Relaxed structures from a DFT study of these cases:
- an O vacancy with added 2 F near the interface of amorphous Al2O3 on bixbyite In2O3(001)
- an O vacancy near the interface of amorphous Al2O3 on bixbyite In2O3(001)

They can include metastable forms and reference structures, such as a clean host or a free molecule. Learned potentials proposed many of the starting structures, and made any amorphous part.

A periodic cell (Al44F2In48O137), relaxed in r2SCAN:
231
Lattice="10.1571 0 0 0 10.1571 0 0 0 26.5713" pbc="T T T"
O 6.569 4.008 0.127
O 1.963 4.529 0.199
O 3.873 9.405 0.329
In 2.649 7.713 0.925
In 0.097 4.931 1.034
In 7.883 2.66 1.143
In 7.593 7.706 1.14
In 0.206 9.789 1.073
In 2.71 2.795 1.182
In 5.3 5.384 1.181
In 5.267 0.525 1.253
O 9.306 1.205 2.096
O 1.183 6.406 2.131
O 6.303 9.06 2.124
O 4.197 3.998 2.22
O 3.987 6.752 2.299
O 1.714 9.12 2.404
O 3.642 1.312 2.521
O 8.755 4.12 2.476
O 6.756 6.289 2.496
O 9.063 8.621 2.461
O 6.492 1.702 2.623
O 1.369 3.609 2.638
In 7.817 0.091 3.32
In 2.644 5.216 3.3
In 0.475 7.73 3.644
In 5.5 7.718 3.644
In 4.902 2.649 3.746
In 9.974 2.664 3.668
In 2.648 0.129 3.967
In 7.777 5.204 4.036
O 3.991 8.693 4.739
O 1.335 1.683 4.803
O 6.427 3.659 4.807
O 9.092 6.792 4.791
O 6.776 9.164 4.839
O 8.73 1.254 4.857
O 3.641 4.116 4.891
O 1.719 6.331 4.879
O 6.31 6.419 5.221
O 1.238 9.09 5.198
O 4.08 1.306 5.253
O 9.195 4.018 5.252
In 0.139 0.481 6.207
In 2.668 2.678 6.199
In 7.757 2.683 6.214
In 5.207 4.88 6.219
In 0.139 5.58 6.218
In 2.66 7.76 6.209
In 7.748 7.766 6.194
In 5.211 9.941 6.184
O 6.31 1.347 7.151
O 1.256 4.042 7.181
O 4.088 6.42 7.181
O 9.175 9.11 7.176
O 1.704 1.262 7.543
O 6.775 4.113 7.545
O 8.724 6.36 7.546
O 3.626 9.186 7.54
O 9.092 1.72 7.627
O 4.002 3.634 7.647
O 6.4 8.735 7.601
O 1.331 6.822 7.671
In 7.721 0.165 8.384
In 2.673 5.207 8.414
In 0.467 2.721 8.729
In 4.877 7.775 8.733
In 5.529 2.682 8.759
In 9.939 7.793 8.773
In 2.657 0.161 9.094
In 7.748 5.255 9.072
O 9.084 3.689 9.846
O 6.735 1.277 9.91
O 3.965 1.721 9.942
O 3.675 6.318 9.922
O 6.425 6.835 9.855
O 8.684 9.216 9.921
O 1.691 4.129 9.982
O 1.296 8.773 9.997
O 1.2 1.38 10.248
O 6.324 4.075 10.27
O 9.191 6.446 10.327
O 4.069 9.12 10.303
In 7.71 2.756 11.248
In 2.701 7.691 11.196
In 5.163 0.522 11.327
In 0.123 4.89 11.299
In 5.272 5.598 11.306
In 7.757 7.792 11.31
In 0.019 10.109 11.257
In 2.611 2.634 11.389
O 4.104 4.039 12.169
O 6.292 9.131 12.223
O 8.96 1.402 12.273
O 1.224 6.459 12.357
O 6.359 1.846 12.605
O 8.747 4.129 12.643
O 6.824 6.379 12.637
O 9.218 8.784 12.638
O 4.048 6.85 12.664
F 1.13 0.974 12.845
O 1.345 3.718 12.755
F 2.078 8.899 12.809
O 3.673 1.309 12.865
In 7.639 0.163 13.41
In 2.727 5.285 13.393
In 4.926 2.785 13.826
In 9.998 2.694 13.869
In 0.418 7.705 13.896
In 5.469 7.783 13.948
In 7.894 5.318 14.176
In 2.506 0.26 14.359
O 3.84 4.298 14.833
O 8.918 6.987 14.943
O 6.975 8.984 14.862
O 4.123 9.131 15.006
O 6.728 3.618 15.075
O 8.666 1.167 15.164
O 5.797 1.306 15.193
O 0.97 9.19 15.244
O 1.038 1.646 15.284
O 6.074 6.181 15.282
O 2.124 6.372 15.281
O 9.38 4.173 15.359
Al 7.257 2.05 15.774
Al 7.997 8.128 15.943
Al 4.757 0.225 16.077
Al 10.103 0.293 16.106
Al 6.029 4.755 16.26
Al 3.136 4.936 16.324
O 3.337 1.243 16.361
O 1.655 3.977 16.553
Al 1.883 2.162 16.84
Al 0.057 4.771 16.774
Al 1.783 7.181 16.83
O 9.13 9.103 16.928
O 4.66 4.078 17.167
O 0.183 6.495 17.295
O 7.046 7.641 17.344
O 7.485 4.888 17.386
O 7.339 2.102 17.543
O 5.649 9.993 17.517
O 0.589 1.111 17.626
O 3.089 6.191 17.647
O 1.473 8.548 17.939
Al 9.847 8.153 18.326
Al 8.021 3.495 18.437
O 9.784 3.962 18.406
Al 7.472 6.326 18.388
Al 5.876 8.444 18.46
O 2.429 2.81 18.581
Al 4.157 3.217 18.62
Al 6.542 0.871 18.701
O 4.198 8.22 18.938
O 5.946 6.483 19.227
Al 0.729 0.72 19.341
Al 3.849 6.415 19.341
Al 2.588 8.759 19.284
O 5.011 1.811 19.392
O 8.774 6.981 19.424
Al 1.094 3.595 19.506
O 6.842 9.422 19.561
O 9.756 9.498 19.648
O 6.902 3.911 19.711
O 4.219 4.572 19.738
O 2.429 0.269 19.794
O 7.711 1.453 20.022
O 2.199 7.255 20.103
O 0.282 2.186 20.257
Al 5.917 5.271 20.613
O 1.827 4.723 20.655
Al 8.223 9.862 20.665
Al 3.949 0.997 20.786
Al 6.51 2.557 20.924
O 4.403 6.366 21.202
Al 8.508 6.83 21.234
Al 1.56 6.323 21.447
O 3.105 2.415 21.548
Al 3.636 4.2 21.515
O 5.57 1.202 21.742
Al 9.332 2.288 21.684
O 7.273 5.714 21.683
O 5.454 3.922 21.798
O 7.853 8.405 21.797
O 3.747 9.484 21.778
O 10.005 6.175 21.946
O 9.151 0.543 22.045
O 7.796 2.982 22.093
Al 4.013 7.729 22.234
O 0.232 3.4 22.611
O 2.364 7.303 22.746
Al 1.915 2.8 22.947
O 1.472 0.932 22.951
Al 6.913 4.215 23.095
O 2.831 4.453 23.094
Al 2.926 10.141 23.192
Al 10.15 0.039 23.413
Al 9.947 4.989 23.373
Al 6.933 8.299 23.361
Al 5.72 1.17 23.491
O 5.216 7.755 23.536
O 0.108 8.528 23.931
O 6.892 10.015 24
O 4.093 0.904 24.122
O 8.421 4.684 24.13
O 6.106 5.387 24.15
O 6.165 2.718 24.167
O 7.952 7.362 24.422
O 0.885 5.838 24.494
Al 1.748 7.628 24.485
O 2.511 9.28 24.616
O 1.718 2.991 24.715
O 9.483 1.01 24.793
Al 4.857 6.36 24.911
Al 2.433 4.781 25.039
Al 7.488 5.778 25.256
O 3.147 6.757 25.339
Al 7.915 0.328 25.398
Al 9.448 7.751 25.391
Al 0.464 2.172 25.617
Al 5.337 3.211 25.641
O 4.226 4.592 25.576
Al 3.217 0.411 25.747
O 6.058 6.737 26.281
O 0.887 8.024 26.295
O 8.61 9.12 26.313
O 4.234 1.949 26.435
O 6.923 1.165 26.517
O 8.805 6.314 26.52
O 1.582 1.073 26.559
O 9.589 3.175 26.565

A periodic cell (Al44F2In48O137), relaxed in r2SCAN:
231
Lattice="10.1571 0 0 0 10.1571 0 0 0 26.5713" pbc="T T T"
O 6.488 4.032 0.122
O 1.955 4.525 0.252
O 3.876 9.473 0.341
In 2.673 7.768 0.941
In 7.872 2.694 1.114
In 0.082 4.963 1.073
In 7.598 7.755 1.134
In 0.208 9.833 1.055
In 5.286 0.572 1.244
In 2.701 2.796 1.223
In 5.34 5.433 1.249
O 9.312 1.241 2.087
O 1.197 6.436 2.135
O 6.306 9.095 2.125
O 4.197 4.034 2.226
O 4.002 6.789 2.324
O 1.715 9.168 2.398
O 3.654 1.34 2.535
O 8.738 4.133 2.477
O 6.791 6.334 2.517
O 9.071 8.658 2.459
O 6.5 1.738 2.619
O 1.366 3.634 2.672
In 7.824 0.119 3.316
In 2.654 5.242 3.311
In 0.476 7.76 3.64
In 9.974 2.671 3.678
In 5.523 7.751 3.66
In 4.91 2.673 3.756
In 2.658 0.152 3.978
In 7.789 5.217 4.056
O 4 8.716 4.727
O 1.345 1.701 4.831
O 6.441 3.667 4.819
O 9.109 6.801 4.792
O 6.795 9.18 4.842
O 8.74 1.263 4.863
O 3.652 4.131 4.907
O 1.725 6.348 4.877
O 6.322 6.427 5.235
O 1.245 9.106 5.192
O 4.092 1.328 5.265
O 9.206 4.024 5.258
In 0.153 0.489 6.219
In 2.683 2.695 6.226
In 7.772 2.684 6.227
In 5.224 4.877 6.239
In 0.16 5.578 6.22
In 2.672 7.77 6.195
In 7.769 7.769 6.201
In 5.222 9.954 6.186
O 6.324 1.348 7.172
O 1.269 4.045 7.208
O 4.092 6.414 7.173
O 9.199 9.107 7.175
O 8.747 6.348 7.55
O 3.629 9.197 7.493
O 1.713 1.274 7.588
O 9.111 1.718 7.639
O 6.793 4.102 7.555
O 6.418 8.735 7.592
O 4.021 3.634 7.686
O 1.353 6.821 7.655
In 7.736 0.155 8.386
In 2.687 5.23 8.441
In 4.893 7.75 8.7
In 0.489 2.706 8.766
In 5.556 2.664 8.794
In 9.98 7.772 8.767
In 2.688 0.151 9.091
In 7.777 5.22 9.077
O 6.441 6.788 9.811
O 6.788 1.255 9.943
O 9.107 3.654 9.883
O 3.665 6.36 9.949
O 8.714 9.179 9.894
O 4 1.698 9.988
O 1.7 4.134 9.992
O 1.353 8.757 9.992
O 4.145 9.12 10.173
O 6.364 4.035 10.292
O 9.215 6.425 10.321
O 1.231 1.362 10.351
In 0.006 10.039 11.216
In 7.743 2.7 11.292
In 0.129 4.9 11.314
In 5.27 5.57 11.277
In 7.747 7.748 11.279
In 2.809 7.828 11.305
In 5.155 0.451 11.366
In 2.651 2.692 11.37
O 4.133 4.022 12.161
O 6.403 9.125 12.167
O 1.267 6.545 12.347
O 9.152 1.379 12.373
O 6.362 1.776 12.647
O 8.719 4.116 12.645
O 6.801 6.358 12.6
O 9.149 8.746 12.633
O 4.058 6.749 12.681
F 3.884 9.227 12.725
F 1.496 9.399 12.702
O 1.304 3.723 12.752
O 3.444 1.497 12.991
In 7.685 0.114 13.42
In 2.72 5.263 13.379
In 9.97 2.75 13.933
In 4.896 2.762 13.877
In 0.337 7.665 13.874
In 5.412 7.803 13.939
In 7.816 5.311 14.154
In 2.641 0.097 14.377
O 3.824 4.303 14.831
O 8.849 6.978 14.915
O 6.929 8.976 14.868
O 1.045 1.442 15.101
O 6.688 3.572 15.099
O 8.648 1.139 15.194
O 5.74 1.237 15.249
O 2.077 6.31 15.23
O 9.327 4.201 15.339
O 6.073 6.174 15.257
O 4.092 8.956 15.28
O 1.097 8.942 15.38
Al 7.207 1.991 15.799
Al 7.937 8.099 15.957
Al 10.115 0.204 16.08
Al 4.747 0.147 16.198
O 3.317 1.19 16.339
Al 5.992 4.762 16.255
Al 3.046 4.949 16.292
O 1.588 3.901 16.428
Al 1.88 2.12 16.747
Al 0.046 4.814 16.723
Al 1.714 7.341 16.667
O 9.126 9.07 16.899
O 4.612 4.099 17.133
O 0.139 6.545 17.206
O 7.437 4.9 17.389
O 7.035 7.634 17.381
O 0.593 1.099 17.537
O 7.304 2.071 17.567
O 2.881 6.164 17.625
O 5.591 9.927 17.654
O 1.469 8.55 18.001
O 9.751 3.973 18.32
Al 9.868 8.137 18.34
Al 7.988 3.5 18.405
Al 7.564 6.337 18.406
O 2.425 2.798 18.485
Al 4.151 3.21 18.57
Al 5.849 8.323 18.615
Al 6.532 0.834 18.757
O 4.136 8.031 19.007
Al 0.742 0.72 19.271
O 5.011 1.84 19.4
Al 1.073 3.607 19.369
Al 3.393 6.263 19.392
O 6.186 6.606 19.413
O 8.888 6.958 19.442
Al 2.58 8.739 19.357
O 6.823 9.416 19.643
O 9.74 9.534 19.606
O 6.926 3.922 19.724
O 4.273 4.585 19.659
O 2.444 0.289 19.772
O 7.726 1.46 20.061
O 0.283 2.204 20.168
O 1.871 4.867 20.296
O 2.083 7.325 20.273
Al 5.934 5.32 20.604
Al 8.248 9.831 20.677
Al 3.928 1.029 20.78
Al 6.476 2.581 20.922
O 4.277 6.286 21.215
Al 8.563 6.785 21.25
Al 3.667 4.259 21.421
O 3.093 2.49 21.518
Al 9.247 2.275 21.558
Al 1.653 6.182 21.632
O 5.532 1.233 21.741
O 7.301 5.686 21.739
O 5.434 3.958 21.79
O 7.912 8.37 21.811
O 3.734 9.509 21.773
O 9.174 0.544 22.023
O 10.046 6.123 22
O 7.748 2.959 22.111
Al 3.99 7.737 22.202
O 0.142 3.395 22.503
O 2.501 4.69 22.728
Al 1.822 2.866 22.819
O 2.39 7.371 22.85
O 1.492 0.983 22.947
Al 6.931 4.244 23.089
Al 2.934 0.009 23.204
Al 6.949 8.294 23.346
Al 0.008 0.086 23.404
Al 9.949 4.961 23.4
Al 5.735 1.192 23.483
O 5.221 7.75 23.492
O 0.107 8.579 23.953
O 6.907 10.025 23.98
O 4.114 0.924 24.127
O 6.163 2.738 24.167
O 8.428 4.674 24.172
O 6.119 5.4 24.169
O 7.949 7.374 24.442
Al 1.752 7.714 24.533
O 1.658 3.153 24.6
O 0.844 5.888 24.56
O 2.493 9.36 24.656
O 9.494 1.061 24.785
Al 4.831 6.369 24.891
Al 2.33 4.877 25.13
O 4.114 4.595 25.323
Al 7.487 5.794 25.267
Al 7.929 0.354 25.376
O 3.133 6.818 25.431
Al 9.452 7.768 25.392
Al 0.471 2.257 25.574
Al 5.272 3.277 25.579
Al 3.232 0.478 25.75
O 6.021 6.742 26.289
O 0.88 8.076 26.322
O 8.614 9.148 26.305
O 4.226 2.013 26.433
O 1.597 1.176 26.526
O 6.945 1.175 26.516
O 8.792 6.339 26.545
O 9.589 3.228 26.557

A periodic cell (Al44F2In48O137, charge +1, net moment 1 μB), relaxed in r2SCAN:
231
Lattice="10.1571 0 0 0 10.1571 0 0 0 26.5713" pbc="T T T"
O 6.686 4.096 0.072
O 2.111 4.525 0.16
O 3.892 9.338 0.329
In 0.175 4.931 1
In 2.626 7.709 0.969
In 0.206 9.784 1.068
In 7.945 2.691 1.169
In 2.741 2.755 1.181
In 5.294 5.389 1.169
In 7.615 7.703 1.173
In 5.257 0.49 1.297
O 9.315 1.211 2.085
O 1.2 6.396 2.12
O 6.323 9.062 2.136
O 4.243 3.968 2.198
O 3.989 6.737 2.309
O 1.71 9.122 2.41
O 3.653 1.293 2.545
O 8.803 4.143 2.477
O 6.75 6.28 2.493
O 9.079 8.629 2.469
O 6.513 1.708 2.598
O 1.392 3.608 2.596
In 7.834 0.1 3.342
In 2.668 5.204 3.309
In 10.002 2.68 3.68
In 0.48 7.727 3.659
In 5.504 7.715 3.662
In 4.923 2.644 3.763
In 2.648 0.131 3.995
In 7.788 5.207 4.038
O 3.994 8.698 4.739
O 1.35 1.7 4.822
O 6.444 3.662 4.811
O 9.093 6.797 4.796
O 6.778 9.17 4.841
O 8.751 1.269 4.859
O 3.656 4.113 4.885
O 1.724 6.333 4.864
O 9.208 4.024 5.249
O 6.318 6.42 5.221
O 1.236 9.101 5.205
O 4.085 1.315 5.269
In 0.146 0.495 6.231
In 2.68 2.689 6.23
In 7.774 2.697 6.228
In 5.218 4.888 6.232
In 0.142 5.58 6.226
In 2.66 7.768 6.213
In 7.744 7.77 6.208
In 5.215 9.953 6.2
O 6.322 1.364 7.156
O 1.256 4.04 7.193
O 4.089 6.434 7.176
O 9.168 9.12 7.173
O 3.617 9.206 7.541
O 1.698 1.282 7.585
O 9.105 1.736 7.645
O 6.793 4.127 7.554
O 8.717 6.358 7.557
O 1.32 6.823 7.645
O 6.394 8.748 7.606
O 4.017 3.658 7.655
In 7.722 0.178 8.385
In 2.668 5.232 8.409
In 4.85 7.802 8.739
In 0.476 2.722 8.779
In 5.56 2.707 8.774
In 9.923 7.783 8.763
In 2.653 0.175 9.119
In 7.743 5.261 9.105
O 6.396 6.847 9.834
O 6.773 1.297 9.924
O 3.987 1.75 9.923
O 9.099 3.693 9.901
O 3.619 6.377 9.925
O 1.275 8.769 9.931
O 8.675 9.22 9.916
O 1.686 4.162 9.975
O 6.34 4.086 10.305
O 4.048 9.15 10.32
O 1.223 1.373 10.36
O 9.169 6.455 10.351
In 2.643 7.766 11.235
In 5.16 0.553 11.325
In 7.758 2.742 11.288
In 0.122 4.925 11.337
In 5.198 5.625 11.273
In 7.696 7.833 11.292
In 0.001 10.051 11.26
In 2.667 2.726 11.351
O 4.095 4.096 12.191
O 6.28 9.181 12.229
O 9.144 1.417 12.371
O 1.21 6.548 12.402
F 1.794 9.384 12.517
O 6.376 1.851 12.596
O 6.704 6.438 12.585
O 1.324 3.698 12.711
O 8.714 4.175 12.716
O 3.95 6.922 12.671
O 9.139 8.764 12.652
O 3.589 1.349 12.838
In 7.614 0.197 13.479
In 2.676 5.32 13.48
In 4.93 2.779 13.869
In 9.982 2.817 13.94
In 5.388 7.824 13.942
In 0.219 7.587 13.974
In 7.688 5.394 14.097
In 2.533 0.226 14.351
F 0.262 5.273 14.715
O 3.746 4.191 14.83
O 6.83 9.047 14.908
O 4.168 9.26 14.933
O 6.653 3.758 14.992
O 8.645 7.007 14.959
O 8.684 1.039 15.149
O 1.082 1.583 15.104
O 0.939 9.146 15.12
O 5.99 1.445 15.226
O 5.889 6.242 15.283
O 2.463 6.433 15.409
Al 7.542 2.302 15.776
O 9.038 3.521 15.769
Al 10.091 0.234 16.027
Al 4.891 0.335 16.002
Al 7.853 8.197 15.981
O 3.401 1.308 16.254
Al 5.976 4.82 16.258
Al 3.133 4.913 16.34
O 1.615 3.937 16.462
Al 10.148 4.717 16.572
Al 1.912 2.16 16.741
Al 1.809 7.07 16.916
O 9.116 9.066 16.892
O 4.648 4.094 17.16
O 0.15 6.462 17.186
O 7.416 4.957 17.374
O 6.946 7.676 17.376
O 0.642 1.076 17.507
O 5.617 10.053 17.522
O 7.359 2.156 17.564
O 2.995 6.044 17.812
O 1.462 8.494 17.927
Al 9.834 8.125 18.279
Al 8.044 3.576 18.397
O 9.789 4.038 18.387
Al 7.408 6.364 18.404
O 2.423 2.821 18.526
Al 5.814 8.519 18.467
Al 4.148 3.222 18.605
Al 6.566 0.922 18.675
O 4.159 8.197 18.936
Al 0.733 0.745 19.254
O 5.915 6.485 19.291
Al 2.554 8.752 19.285
O 5.028 1.845 19.401
Al 1.08 3.635 19.434
Al 3.84 6.387 19.383
O 8.751 6.978 19.412
O 6.825 9.457 19.554
O 9.754 9.518 19.581
O 2.427 0.279 19.748
O 6.946 3.943 19.729
O 4.239 4.538 19.762
O 7.731 1.458 20.048
O 0.284 2.2 20.195
O 2.174 7.289 20.163
Al 5.908 5.248 20.628
Al 8.238 9.865 20.625
O 1.824 4.715 20.652
Al 3.931 1 20.759
Al 6.501 2.555 20.904
O 4.357 6.325 21.238
Al 8.478 6.804 21.222
Al 3.615 4.192 21.507
Al 1.52 6.302 21.453
Al 9.29 2.283 21.602
O 3.086 2.399 21.553
O 5.551 1.187 21.723
O 5.439 3.906 21.818
O 7.208 5.743 21.767
O 7.878 8.404 21.776
O 3.711 9.479 21.766
O 9.157 0.539 22.022
O 9.961 6.139 21.953
O 7.775 2.989 22.093
Al 3.952 7.728 22.194
O 0.189 3.37 22.607
O 2.325 7.28 22.762
Al 1.879 2.779 22.922
O 1.464 0.91 22.985
Al 6.846 4.188 23.099
O 2.817 4.434 23.093
Al 2.918 10.124 23.197
Al 6.977 8.313 23.326
Al 10.124 0.037 23.401
Al 9.879 4.952 23.377
Al 5.713 1.145 23.456
O 5.227 7.813 23.482
O 0.061 8.524 23.948
O 6.904 10.012 23.997
O 4.108 0.853 24.141
O 6.185 2.679 24.148
O 8.325 4.684 24.143
O 5.919 5.319 24.26
O 0.85 5.789 24.498
O 7.87 7.313 24.451
Al 1.715 7.585 24.486
O 2.531 9.217 24.614
O 1.725 2.974 24.701
O 9.476 1.012 24.802
Al 2.461 4.753 24.945
Al 4.911 6.654 24.864
O 3.183 6.65 25.268
Al 7.896 0.372 25.393
Al 7.429 5.684 25.365
Al 9.391 7.743 25.389
Al 0.491 2.146 25.599
O 4.286 4.366 25.602
Al 3.233 0.349 25.746
Al 5.52 2.997 25.734
O 6.022 6.788 26.305
O 0.877 7.982 26.286
O 8.571 9.147 26.321
O 6.872 1.324 26.436
O 1.604 1.041 26.549
O 4.263 1.864 26.479
O 8.791 6.308 26.541
O 9.66 3.188 26.564

A periodic cell (Al44F2In48O137, charge +2), relaxed in r2SCAN:
231
Lattice="10.1571 0 0 0 10.1571 0 0 0 26.5713" pbc="T T T"
O 6.661 4.108 0.054
O 2.175 4.512 0.145
O 3.904 9.358 0.309
In 0.167 4.937 1.017
In 2.64 7.725 0.955
In 0.203 9.784 1.065
In 2.748 2.721 1.202
In 7.937 2.694 1.15
In 5.296 5.4 1.196
In 7.615 7.709 1.18
In 5.28 0.499 1.273
O 9.317 1.22 2.066
O 1.209 6.393 2.097
O 6.321 9.065 2.136
O 4.238 3.963 2.197
O 3.987 6.744 2.309
O 1.715 9.118 2.399
O 3.669 1.278 2.539
O 8.796 4.143 2.462
O 6.755 6.284 2.498
O 9.082 8.634 2.468
O 6.518 1.717 2.591
O 1.382 3.617 2.563
In 7.831 0.103 3.338
In 2.676 5.204 3.308
In 9.998 2.674 3.67
In 0.48 7.726 3.653
In 5.507 7.72 3.668
In 4.929 2.637 3.765
In 2.654 0.123 3.991
In 7.787 5.204 4.041
O 3.992 8.693 4.741
O 1.353 1.7 4.801
O 6.445 3.658 4.81
O 1.721 6.33 4.849
O 9.095 6.792 4.789
O 6.78 9.169 4.841
O 8.753 1.266 4.851
O 3.654 4.106 4.88
O 9.209 4.017 5.236
O 6.317 6.415 5.221
O 1.238 9.098 5.196
O 4.085 1.308 5.265
In 0.145 0.487 6.222
In 2.679 2.681 6.224
In 7.774 2.689 6.226
In 5.216 4.882 6.232
In 0.14 5.572 6.218
In 2.658 7.761 6.209
In 7.744 7.764 6.205
In 5.213 9.946 6.201
O 6.321 1.355 7.156
O 1.252 4.031 7.186
O 4.084 6.424 7.172
O 9.169 9.111 7.168
O 3.617 9.195 7.54
O 1.696 1.271 7.575
O 9.103 1.726 7.639
O 6.79 4.114 7.552
O 8.715 6.345 7.551
O 1.318 6.812 7.636
O 6.392 8.737 7.605
O 4.014 3.646 7.651
In 7.721 0.167 8.38
In 2.664 5.219 8.403
In 4.849 7.787 8.734
In 0.473 2.711 8.77
In 5.555 2.692 8.769
In 9.92 7.768 8.753
In 2.653 0.163 9.11
In 7.742 5.243 9.098
O 6.39 6.825 9.832
O 6.766 1.276 9.93
O 3.985 1.735 9.925
O 9.093 3.674 9.901
O 3.616 6.359 9.921
O 1.272 8.754 9.923
O 8.667 9.201 9.91
O 1.682 4.147 9.972
O 6.335 4.066 10.303
O 9.164 6.438 10.348
O 4.045 9.133 10.32
O 1.223 1.359 10.351
In 2.639 7.746 11.223
In 0 10.036 11.237
In 5.157 0.532 11.322
In 2.661 2.709 11.344
In 7.745 2.723 11.284
In 0.115 4.904 11.329
In 5.191 5.601 11.265
In 7.689 7.807 11.28
O 4.092 4.071 12.196
O 6.274 9.154 12.237
O 9.145 1.399 12.357
O 1.205 6.527 12.393
F 1.775 9.352 12.523
O 6.375 1.821 12.616
O 6.695 6.416 12.59
O 9.129 8.756 12.637
O 1.316 3.68 12.71
O 8.7 4.147 12.715
O 3.942 6.901 12.667
O 3.581 1.319 12.839
In 7.636 0.168 13.451
In 2.673 5.301 13.468
In 4.906 2.742 13.87
In 9.978 2.783 13.924
In 0.204 7.576 13.942
In 5.386 7.809 13.92
In 7.68 5.355 14.095
In 2.53 0.183 14.346
F 0.207 5.282 14.702
O 3.711 4.151 14.83
O 8.6 7.034 14.912
O 6.824 9.047 14.916
O 4.159 9.217 14.943
O 6.602 3.713 15.012
O 8.675 1.013 15.14
O 1.074 1.537 15.092
O 0.933 9.098 15.137
O 5.975 1.384 15.259
O 5.888 6.215 15.272
O 2.458 6.402 15.41
O 9 3.503 15.736
Al 7.528 2.266 15.777
Al 10.09 0.215 16.024
Al 7.855 8.2 16.002
Al 4.866 0.268 16.05
O 3.395 1.28 16.263
Al 5.967 4.808 16.278
Al 3.08 4.884 16.336
O 1.566 3.893 16.416
Al 10.107 4.693 16.549
Al 1.9 2.134 16.726
Al 1.73 7.049 16.88
O 9.106 9.077 16.91
O 0.066 6.451 17.124
O 4.613 4.117 17.156
O 7.408 4.928 17.384
O 6.966 7.63 17.376
O 0.638 1.065 17.504
O 7.331 2.117 17.562
O 5.563 9.946 17.576
O 2.798 5.948 17.841
O 1.449 8.471 17.917
Al 9.832 8.17 18.316
Al 8.022 3.532 18.405
O 9.766 4.026 18.368
Al 7.529 6.349 18.404
O 2.412 2.836 18.506
Al 4.141 3.221 18.593
Al 5.82 8.367 18.572
Al 6.534 0.864 18.675
O 4.117 8.024 18.945
Al 0.741 0.763 19.256
Al 2.56 8.745 19.261
O 5.016 1.845 19.389
Al 1.07 3.657 19.409
O 6.154 6.602 19.429
O 8.854 6.985 19.431
Al 3.505 6.287 19.456
O 6.82 9.435 19.577
O 9.755 9.552 19.591
O 2.446 0.277 19.719
O 6.941 3.948 19.734
O 4.254 4.563 19.726
O 7.716 1.456 20.038
O 0.289 2.222 20.192
O 2.06 7.331 20.187
O 1.849 4.792 20.583
Al 5.902 5.287 20.606
Al 8.229 9.868 20.636
Al 3.924 1.012 20.752
Al 6.488 2.558 20.893
O 4.276 6.303 21.227
Al 8.449 6.8 21.226
O 3.072 2.427 21.525
Al 3.629 4.216 21.506
Al 1.469 6.324 21.499
Al 9.277 2.285 21.592
O 5.534 1.198 21.72
O 5.428 3.92 21.8
O 7.195 5.721 21.814
O 7.869 8.398 21.788
O 3.702 9.474 21.758
O 9.146 0.546 22.024
O 9.925 6.126 21.982
O 7.76 2.978 22.093
Al 3.936 7.724 22.199
O 0.177 3.383 22.588
O 2.306 7.296 22.782
Al 1.863 2.782 22.897
O 1.457 0.917 22.958
Al 6.838 4.194 23.079
O 2.783 4.458 23.063
Al 2.909 10.129 23.187
Al 6.963 8.308 23.335
Al 10.12 0.04 23.398
Al 9.849 4.942 23.394
Al 5.708 1.153 23.454
O 5.211 7.793 23.484
O 0.042 8.525 23.948
O 6.894 10.013 23.996
O 4.099 0.861 24.127
O 6.151 2.699 24.143
O 8.298 4.667 24.163
O 5.893 5.317 24.254
O 0.834 5.777 24.509
O 7.853 7.299 24.457
Al 1.695 7.619 24.504
O 2.501 9.25 24.615
O 1.718 2.983 24.677
O 9.481 1.014 24.806
Al 2.433 4.763 24.906
Al 4.877 6.647 24.889
O 3.15 6.697 25.289
Al 7.899 0.362 25.391
Al 7.414 5.676 25.388
Al 9.375 7.739 25.391
Al 0.498 2.15 25.594
O 4.24 4.447 25.579
Al 3.235 0.369 25.735
Al 5.455 3.067 25.702
O 6.009 6.781 26.308
O 0.864 7.989 26.284
O 8.566 9.137 26.318
O 6.896 1.305 26.447
O 4.265 1.891 26.46
O 8.783 6.305 26.549
O 1.612 1.06 26.552
O 9.681 3.219 26.552
